Relaxed surfaces of BaSrO4 (C2/m)

Miller indices refer to the conventional cell with roughly a = 6.5 Å, b = 5.1 Å, c = 5.8 Å, beta = 92.8°. A slab's termination, or an adsorbate's site, needn't be the most stable one. Unless it was free, the lattice is the bulk crystal's, which may come from another functional.

A (001) slab (3 Ba, 12 O and 3 Sr atoms), relaxed in r2SCAN with the first 6 atoms held:
18
Lattice="4.235 0 0 1.0475 4.1034 0 0 0 29.4938" pbc="T T F"
O 3.044 2.365 13.277
Ba 5.131 3.986 13.514
O 1.935 1.503 13.75
O 0.398 0.309 16.189
Sr 2.452 1.905 16.202
O 4.506 3.5 16.216
O 1.969 1.53 8.21
Ba 5.209 4.047 8.238
O 3.124 2.427 8.424
O 0.494 0.384 10.845
Sr 2.51 1.95 10.822
O 4.602 3.575 10.818
O 2.877 2.235 18.625
Ba 5.004 3.887 18.986
O 1.866 1.449 19.376
O 0.229 0.178 21.682
Sr 2.272 1.765 21.729
O 4.332 3.365 21.699
